Relaxed structures: LiScTi2O6

In LiScTi2O6, one Li atom in 4 was replaced by Mg, Zn or Pb. All runs used one cell of 40 atoms, in which the atoms and the lattice relaxed.

LiScTi2O6 (Pmc21), relaxed in r2SCAN:
{"group": "Pmc2_1", "cell": {"a": 7.458, "b": 5.081, "c": 5.356}, "sites": [["Li", "2a", 0, 0.2093, 0.0061], ["O", "2a", 0, 0.1515, 0.6162], ["O", "2b", 0.5, 0.3789, 0.6757], ["O", "4c", 0.2136, 0.4142, 0.9516], ["O", "4c", 0.3255, 0.0578, 0.3339], ["Sc", "2b", 0.5, 0.2284, 0.0481], ["Ti", "4c", 0.241, 0.2679, 0.6005]]}

Mg substituting for Li in LiScTi2O6 (Pmc21), 1 in 4, spin-polarized, relaxed in r2SCAN:
40
Lattice="0 5.0972 5.3534 0 -5.1127 5.368 7.4873 0 0" pbc="T T T"
O 2.431 0.286 1.772
O 5.057 0.286 1.772
O 1.606 -2.121 2.416
O 5.882 -2.121 2.416
Li 0 -1.093 2.715
Sc 3.744 -1.157 2.937
O 0 0.775 3.229
Ti 1.804 1.376 3.224
Ti 5.684 1.376 3.224
O 3.744 -3.157 3.628
O 3.744 1.933 3.608
O 2.445 -0.297 4.456
O 5.042 -0.297 4.456
O 1.602 -2.992 5.124
O 5.886 -2.992 5.124
O 1.594 2.085 5.088
O 5.893 2.085 5.088
Mg 0 -4.045 5.45
Li 0 1.05 5.376
Sc 3.744 -3.947 5.638
Sc 3.744 1.148 5.593
Ti 1.829 -1.317 5.924
Ti 5.658 -1.317 5.924
Ti 1.836 3.694 5.916
Ti 5.652 3.694 5.916
O 0 -0.799 5.966
O 0 4.307 5.969
O 3.744 -1.946 6.312
O 3.744 3.139 6.288
O 2.434 0.268 7.127
O 5.054 0.268 7.127
O 1.592 -2.124 7.785
O 5.895 -2.124 7.785
Li 0 -1.065 8.091
Sc 3.744 -1.187 8.316
Ti 1.843 1.357 8.581
Ti 5.644 1.357 8.581
O 0 0.78 8.724
O 2.43 -0.295 9.83
O 5.057 -0.295 9.83

Mg substituting for Li in LiScTi2O6 (Pmc21), 1 in 4, spin-polarized, relaxed in PBEsol:
40
Lattice="0 5.0832 5.3316 0 -5.0962 5.344 7.4629 0 0" pbc="T T T"
O 2.424 0.283 1.755
O 5.039 0.283 1.755
O 1.612 -2.108 2.409
O 5.851 -2.108 2.409
Li 0 -1.091 2.715
Sc 3.731 -1.156 2.92
O 0 0.785 3.2
Ti 1.806 1.37 3.213
Ti 5.657 1.37 3.213
O 3.731 -3.149 3.609
O 3.731 1.928 3.586
O 2.44 -0.293 4.429
O 5.023 -0.293 4.429
O 1.612 -2.988 5.105
O 5.851 -2.988 5.105
O 1.598 2.073 5.068
O 5.865 2.073 5.068
Li 0 1.046 5.36
Mg 0 -4.025 5.464
Sc 3.731 -3.931 5.609
Sc 3.731 1.147 5.563
Ti 1.83 -1.309 5.902
Ti 5.633 -1.309 5.902
O 0 -0.808 5.936
Ti 1.839 3.687 5.892
Ti 5.624 3.687 5.892
O 0 4.276 5.941
O 3.731 -1.935 6.278
O 3.731 3.129 6.256
O 2.428 0.271 7.094
O 5.035 0.271 7.094
O 1.599 -2.108 7.752
O 5.864 -2.108 7.752
Li 0 -1.06 8.072
Sc 3.731 -1.184 8.274
Ti 1.842 1.353 8.55
Ti 5.621 1.353 8.55
O 0 0.791 8.689
O 2.424 -0.293 9.782
O 5.039 -0.293 9.782

Zn substituting for Li in LiScTi2O6 (Pmc21), 1 in 4, spin-polarized, relaxed in r2SCAN:
40
Lattice="0 5.0984 5.3628 0 -5.0958 5.3604 7.4937 0 0" pbc="T T T"
O 2.441 0.293 1.783
O 5.052 0.293 1.783
O 1.605 -2.111 2.413
O 5.889 -2.111 2.413
Li 0 -1.085 2.73
Sc 3.747 -1.154 2.944
Ti 1.805 1.369 3.223
Ti 5.689 1.369 3.223
O 0 0.777 3.269
O 3.747 -3.145 3.624
O 3.747 1.935 3.621
O 2.446 -0.284 4.46
O 5.048 -0.284 4.46
O 1.59 -2.993 5.116
O 5.904 -2.993 5.116
O 1.593 2.105 5.097
O 5.9 2.105 5.097
Li 0 1.062 5.391
Zn 0 -4.021 5.451
Sc 3.747 -3.934 5.625
Sc 3.747 1.158 5.6
Ti 1.828 -1.303 5.932
Ti 5.666 -1.303 5.932
Ti 1.84 3.706 5.922
Ti 5.653 3.706 5.922
O 0 -0.797 5.958
O 0 4.348 5.985
O 3.747 -1.944 6.301
O 3.747 3.158 6.295
O 2.441 0.28 7.125
O 5.053 0.28 7.125
O 1.601 -2.11 7.786
O 5.893 -2.11 7.786
Li 0 -1.072 8.081
Sc 3.747 -1.176 8.311
O 0 0.779 8.645
Ti 1.836 1.36 8.583
Ti 5.658 1.36 8.583
O 2.438 -0.28 9.823
O 5.056 -0.28 9.823

Zn substituting for Li in LiScTi2O6 (Pmc21), 1 in 4, spin-polarized, relaxed in PBEsol:
40
Lattice="0 5.0787 5.3464 0 -5.0776 5.3454 7.4651 0 0" pbc="T T T"
O 2.436 0.288 1.771
O 5.029 0.288 1.771
O 1.61 -2.097 2.409
O 5.855 -2.097 2.409
Li 0 -1.08 2.729
Sc 3.733 -1.148 2.932
Ti 1.803 1.362 3.218
Ti 5.662 1.362 3.218
O 0 0.782 3.262
O 3.733 -3.134 3.615
O 3.733 1.924 3.604
O 2.439 -0.285 4.441
O 5.026 -0.285 4.441
O 1.591 -2.988 5.109
O 5.874 -2.988 5.109
O 1.599 2.093 5.084
O 5.866 2.093 5.084
Zn 0 -4.014 5.432
Li 0 1.061 5.382
Sc 3.733 -3.925 5.61
Sc 3.733 1.155 5.574
Ti 1.826 -1.299 5.917
Ti 5.639 -1.299 5.917
O 0 -0.798 5.947
Ti 1.843 3.697 5.909
Ti 5.622 3.697 5.909
O 0 4.322 5.969
O 3.733 -1.935 6.276
O 3.733 3.144 6.271
O 2.433 0.278 7.099
O 5.032 0.278 7.099
O 1.61 -2.093 7.767
O 5.855 -2.093 7.767
Li 0 -1.072 8.069
Sc 3.733 -1.181 8.28
O 0 0.789 8.613
Ti 1.84 1.35 8.556
Ti 5.625 1.35 8.556
O 2.432 -0.281 9.79
O 5.033 -0.281 9.79

Pb substituting for Li in LiScTi2O6 (Pmc21), 1 in 4, spin-polarized, relaxed in r2SCAN:
40
Lattice="0 5.1295 5.3657 0 -5.1623 5.3967 7.5643 0 0" pbc="T T T"
O 2.447 0.276 1.752
O 5.117 0.276 1.752
O 1.648 -2.14 2.421
O 5.916 -2.14 2.421
Li 0 -1.186 2.853
Sc 3.782 -1.205 2.922
O 0 0.749 3.318
Ti 1.854 1.373 3.281
Ti 5.71 1.373 3.281
O 3.782 -3.261 3.54
O 3.782 1.968 3.593
O 2.499 -0.293 4.448
O 5.065 -0.293 4.448
O 1.818 -2.926 5.036
O 5.746 -2.926 5.036
O 1.676 2.05 5.108
O 5.888 2.05 5.108
Li 0 1.074 5.372
Sc 3.782 -3.942 5.617
Sc 3.782 1.177 5.602
Ti 1.89 -1.271 5.943
Ti 5.674 -1.271 5.943
O 0 -0.866 5.933
Ti 1.878 3.713 5.902
Ti 5.687 3.713 5.902
O 0 4.048 5.9
Pb 0 -3.893 6.122
O 3.782 3.146 6.296
O 3.782 -1.924 6.369
O 2.453 0.248 7.146
O 5.111 0.248 7.146
O 1.577 -2.204 7.78
O 5.988 -2.204 7.78
Li 0 -1.094 8.171
Sc 3.782 -1.184 8.354
Ti 1.834 1.376 8.596
Ti 5.73 1.376 8.596
O 0 0.822 8.691
O 2.452 -0.329 9.856
O 5.112 -0.329 9.856

Pb substituting for Li in LiScTi2O6 (Pmc21), 1 in 4, spin-polarized, relaxed in PBEsol:
40
Lattice="0 5.1073 5.3489 0 -5.1399 5.3796 7.5366 0 0" pbc="T T T"
O 2.438 0.277 1.738
O 5.098 0.277 1.738
O 1.655 -2.121 2.416
O 5.881 -2.121 2.416
Li 0 -1.18 2.849
Sc 3.768 -1.209 2.912
O 0 0.753 3.311
Ti 1.856 1.36 3.269
Ti 5.68 1.36 3.269
O 3.768 -3.248 3.526
O 3.768 1.962 3.581
O 2.493 -0.291 4.425
O 5.044 -0.291 4.425
O 1.821 -2.919 5.021
O 5.716 -2.919 5.021
O 1.677 2.04 5.095
O 5.86 2.04 5.095
Li 0 1.067 5.364
Sc 3.768 -3.92 5.589
Sc 3.768 1.168 5.578
Ti 1.888 -1.264 5.93
Ti 5.648 -1.264 5.93
O 0 -0.871 5.917
Ti 1.877 3.699 5.886
Ti 5.659 3.699 5.886
O 0 4.027 5.891
Pb 0 -3.867 6.116
O 3.768 -1.92 6.35
O 3.768 3.134 6.273
O 2.449 0.248 7.121
O 5.088 0.248 7.121
O 1.575 -2.194 7.753
O 5.962 -2.194 7.753
Li 0 -1.087 8.144
Sc 3.768 -1.178 8.324
Ti 1.83 1.367 8.573
Ti 5.706 1.367 8.573
O 0 0.824 8.665
O 2.445 -0.328 9.819
O 5.092 -0.328 9.819
